Relaxed structures: Cm InGa3N4(010) [wurtzite (11-20)] on P4/nmm BiOBr(001)

1 cell of InGa3N4(010) on 4 of BiOBr(001), with [001] along [110]; the film is strained by +4.1% and −2.2% in the plane and −0.2% along its normal. The learned potential PET-MAD placed the film on the substrate, for up to three pairs of terminations. DFT then relaxed up to 6 Å on each side of the interface, with the rest of the substrate held and the rest of the film rigid, and the same atoms of each slab alone.

The interface (24 Bi, 24 Br, 42 Ga, 14 In, 56 N and 24 O atoms), relaxed in r2SCAN+rVV10:
184
Lattice="3.9257 3.9257 0 -7.8514 7.8514 0 0 0 60.48" pbc="T T F"
Br -1.967 3.93 7.504
Br 1.959 3.93 7.504
Br -5.892 7.856 7.504
Br -1.967 7.856 7.504
Bi -0.006 1.962 9.097
Bi -3.932 5.888 9.097
Bi -0.006 5.888 9.097
Bi -3.932 9.813 9.097
O -0.003 0.003 10.338
O 1.96 1.964 10.338
O -3.929 3.929 10.338
O -0.003 3.929 10.338
O -1.966 5.89 10.338
O 1.96 5.89 10.338
O -3.928 7.854 10.338
O -1.966 9.815 10.338
Bi -1.965 3.929 11.584
Bi 1.96 3.929 11.584
Bi -5.891 7.854 11.584
Bi -1.966 7.854 11.584
Br 0 1.963 13.124
Br -3.926 5.889 13.124
Br 0 5.889 13.124
Br -3.926 9.814 13.124
Br -1.963 3.926 15.678
Br 1.963 3.926 15.678
Br -5.889 7.851 15.678
Br -1.963 7.851 15.678
Bi 0 1.963 17.226
Bi -3.926 5.889 17.226
Bi 0 5.889 17.226
Bi -3.926 9.814 17.226
O 0 0 18.474
O -1.963 1.963 18.474
O 1.963 1.963 18.474
O -3.926 3.926 18.474
O 0 3.926 18.474
O -5.889 5.889 18.474
O -1.963 5.889 18.474
O -3.926 7.851 18.474
Bi -1.963 3.926 19.723
Bi 1.963 3.926 19.723
Bi -5.889 7.851 19.723
Bi -1.963 7.851 19.723
Br 0 1.963 21.27
Br -3.926 5.889 21.27
Br 0 5.889 21.27
Br -3.926 9.814 21.27
Br -1.963 3.926 23.824
Br 1.963 3.926 23.824
Br -5.889 7.851 23.824
Br -1.963 7.851 23.824
Bi -3.919 9.808 25.349
Bi -0.002 1.964 25.37
Bi -3.91 5.876 25.362
Bi 0.007 5.878 25.379
O -1.962 1.962 26.636
O -3.914 3.923 26.625
O 0.004 3.922 26.624
O 3.923 3.923 26.604
O -1.956 5.881 26.615
O -3.921 7.844 26.59
O -5.888 9.812 26.597
O -1.959 9.806 26.598
Bi 1.961 3.927 27.835
Bi -5.864 7.842 27.82
Bi -1.93 7.822 27.834
Bi -1.952 3.921 27.926
Br -3.841 9.831 29.279
Br -0.048 1.874 29.369
Br -3.993 5.829 29.363
Br 0.056 5.973 29.376
N -1.709 4.179 31.472
N 1.421 3.712 31.712
N -5.725 8.023 31.673
In -5.089 10.001 31.697
N -2.424 7.398 31.828
Ga -0.302 3.024 31.933
Ga -1.232 5.952 31.893
Ga -4.246 6.939 31.967
In -3.014 4.072 33.153
Ga -6.853 7.96 33.235
N -3.619 10.089 33.216
N -0.466 1.612 33.294
Ga 1.623 4.781 33.28
N -4.498 5.615 33.342
N 0.091 6.066 33.294
Ga -2.281 8.645 33.3
Ga -0.323 2.759 34.944
N 1.399 3.691 34.933
N -1.687 4.184 34.855
Ga -1.009 5.996 34.931
N -5.798 8.067 34.917
In -4.928 10.01 34.896
Ga -4.308 6.736 34.955
N -2.453 7.477 34.95
N -0.488 1.58 36.541
In -2.972 4.119 36.541
Ga 1.569 4.768 36.541
N -4.504 5.645 36.541
N 0.091 6.11 36.541
Ga -6.882 7.975 36.541
Ga -2.291 8.62 36.54
N -3.608 10.086 36.541
Ga -0.328 2.732 38.169
N 1.385 3.682 38.17
N -1.645 4.197 38.169
Ga -0.993 6.013 38.17
Ga -4.32 6.731 38.17
N -2.451 7.469 38.17
N -5.798 8.073 38.17
In -4.934 10.008 38.17
N -0.488 1.58 39.799
In -2.972 4.119 39.799
Ga 1.569 4.768 39.799
N -4.504 5.645 39.799
N 0.091 6.11 39.798
Ga -6.882 7.975 39.798
Ga -2.291 8.62 39.798
N -3.608 10.086 39.798
Ga -0.328 2.732 41.427
N 1.385 3.682 41.428
N -1.645 4.197 41.427
Ga -0.993 6.013 41.427
Ga -4.32 6.731 41.427
N -2.451 7.469 41.427
N -5.798 8.073 41.427
In -4.934 10.008 41.428
N -0.488 1.58 43.056
In -2.972 4.119 43.056
Ga 1.569 4.768 43.056
N -4.504 5.645 43.057
N 0.091 6.11 43.056
Ga -6.882 7.975 43.056
Ga -2.291 8.62 43.056
N -3.608 10.086 43.056
Ga -0.328 2.732 44.685
N 1.385 3.682 44.686
N -1.645 4.197 44.685
Ga -0.993 6.013 44.685
Ga -4.32 6.731 44.685
N -2.451 7.469 44.685
N -5.798 8.073 44.685
In -4.934 10.008 44.685
N -0.488 1.58 46.314
In -2.972 4.119 46.314
Ga 1.569 4.768 46.314
N -4.504 5.645 46.314
N 0.091 6.11 46.314
Ga -6.882 7.975 46.314
Ga -2.291 8.62 46.314
N -3.608 10.086 46.314
Ga -0.328 2.732 47.943
N 1.385 3.682 47.943
N -1.645 4.197 47.943
Ga -0.993 6.013 47.943
Ga -4.32 6.731 47.943
N -2.451 7.469 47.943
N -5.798 8.073 47.943
In -4.934 10.008 47.943
N -0.491 1.587 49.538
Ga 1.581 4.774 49.524
Ga -6.892 7.961 49.549
Ga -2.286 8.647 49.533
In -2.958 4.121 49.595
N -4.488 5.651 49.557
N 0.091 6.105 49.576
N -3.643 10.077 49.614
N 1.385 3.64 51.135
Ga -0.319 2.743 51.185
Ga -4.26 6.734 51.212
N -2.425 7.495 51.2
N -5.785 8.03 51.189
N -1.651 4.203 51.294
Ga -0.957 6.002 51.256
In -4.963 9.959 51.315
Ga 1.655 4.961 52.503
Ga -2.257 8.922 52.537
N -0.463 1.475 52.646
Ga -7.118 7.902 52.574
In -3.123 4.088 52.821
N -4.455 5.64 52.78
N 0.189 6.04 52.825
N -3.645 10.07 52.972

The strained slab of Cm InGa3N4(010) [wurtzite (11-20)] alone (42 Ga, 14 In and 56 N atoms), relaxed in r2SCAN+rVV10:
112
Lattice="3.9257 3.9257 0 -7.8514 7.8514 0 0 0 34.56" pbc="T T F"
N -1.681 4.176 6.549
N -5.699 8.013 6.709
In -5.072 9.984 6.675
N 1.425 3.667 6.754
Ga -1.232 5.934 6.947
N -2.432 7.356 6.879
Ga -0.3 3.025 6.994
Ga -4.242 6.927 7.026
In -3.005 4.065 8.203
N -3.614 10.088 8.219
N -0.466 1.591 8.329
Ga 1.627 4.76 8.315
N 0.107 6.059 8.335
Ga -6.849 7.964 8.268
Ga -2.286 8.629 8.334
N -4.505 5.594 8.386
N -1.68 4.176 9.906
In -4.919 10.002 9.917
Ga -0.323 2.748 9.987
N 1.4 3.677 9.973
Ga -1.004 5.986 9.97
Ga -4.311 6.726 9.996
N -2.456 7.468 9.988
N -5.797 8.061 9.952
N -0.489 1.571 11.578
In -2.973 4.11 11.578
Ga 1.568 4.759 11.578
N -4.505 5.636 11.579
N 0.09 6.101 11.578
Ga -6.883 7.966 11.578
Ga -2.292 8.611 11.578
N -3.609 10.077 11.578
Ga -0.329 2.723 13.207
N 1.383 3.673 13.207
N -1.646 4.189 13.207
Ga -0.994 6.004 13.207
Ga -4.321 6.722 13.207
N -2.452 7.46 13.207
N -5.799 8.064 13.207
In -4.936 9.999 13.207
N -0.489 1.571 14.836
In -2.973 4.11 14.836
Ga 1.568 4.759 14.836
N -4.505 5.636 14.836
N 0.09 6.101 14.836
Ga -6.883 7.966 14.836
Ga -2.292 8.611 14.836
N -3.609 10.077 14.836
Ga -0.329 2.723 16.465
N 1.383 3.673 16.465
N -1.646 4.189 16.465
Ga -0.994 6.004 16.465
Ga -4.321 6.722 16.465
N -2.452 7.46 16.465
N -5.799 8.064 16.465
In -4.936 9.999 16.465
N -0.489 1.571 18.094
In -2.973 4.11 18.094
Ga 1.568 4.759 18.094
N -4.505 5.636 18.094
N 0.09 6.101 18.094
Ga -6.883 7.966 18.094
Ga -2.292 8.611 18.093
N -3.609 10.077 18.093
Ga -0.329 2.723 19.722
N 1.383 3.673 19.723
N -1.646 4.189 19.722
Ga -0.994 6.004 19.723
Ga -4.321 6.722 19.723
N -2.452 7.46 19.723
N -5.799 8.064 19.723
In -4.936 9.999 19.723
N -0.489 1.571 21.351
In -2.973 4.11 21.352
Ga 1.568 4.759 21.351
N -4.505 5.636 21.352
N 0.09 6.101 21.351
Ga -6.883 7.966 21.351
Ga -2.292 8.611 21.351
N -3.609 10.077 21.351
Ga -0.329 2.723 22.98
N 1.383 3.673 22.981
N -1.646 4.189 22.98
Ga -0.994 6.004 22.98
Ga -4.321 6.722 22.98
N -2.452 7.46 22.98
N -5.799 8.064 22.98
In -4.936 9.999 22.98
N -0.492 1.578 24.575
In -2.959 4.112 24.632
Ga 1.58 4.765 24.562
N -4.489 5.642 24.595
N 0.089 6.096 24.613
Ga -6.893 7.952 24.586
Ga -2.288 8.638 24.571
N -3.645 10.068 24.652
Ga -0.32 2.734 26.222
N 1.384 3.631 26.173
Ga -4.261 6.725 26.249
N -2.426 7.486 26.237
N -5.786 8.021 26.227
N -1.652 4.194 26.331
Ga -0.958 5.993 26.293
In -4.964 9.95 26.352
Ga 1.653 4.952 27.54
Ga -7.12 7.893 27.611
Ga -2.259 8.914 27.574
N -0.464 1.466 27.684
N -4.456 5.631 27.817
In -3.124 4.079 27.859
N 0.188 6.03 27.862
N -3.646 10.061 28.009
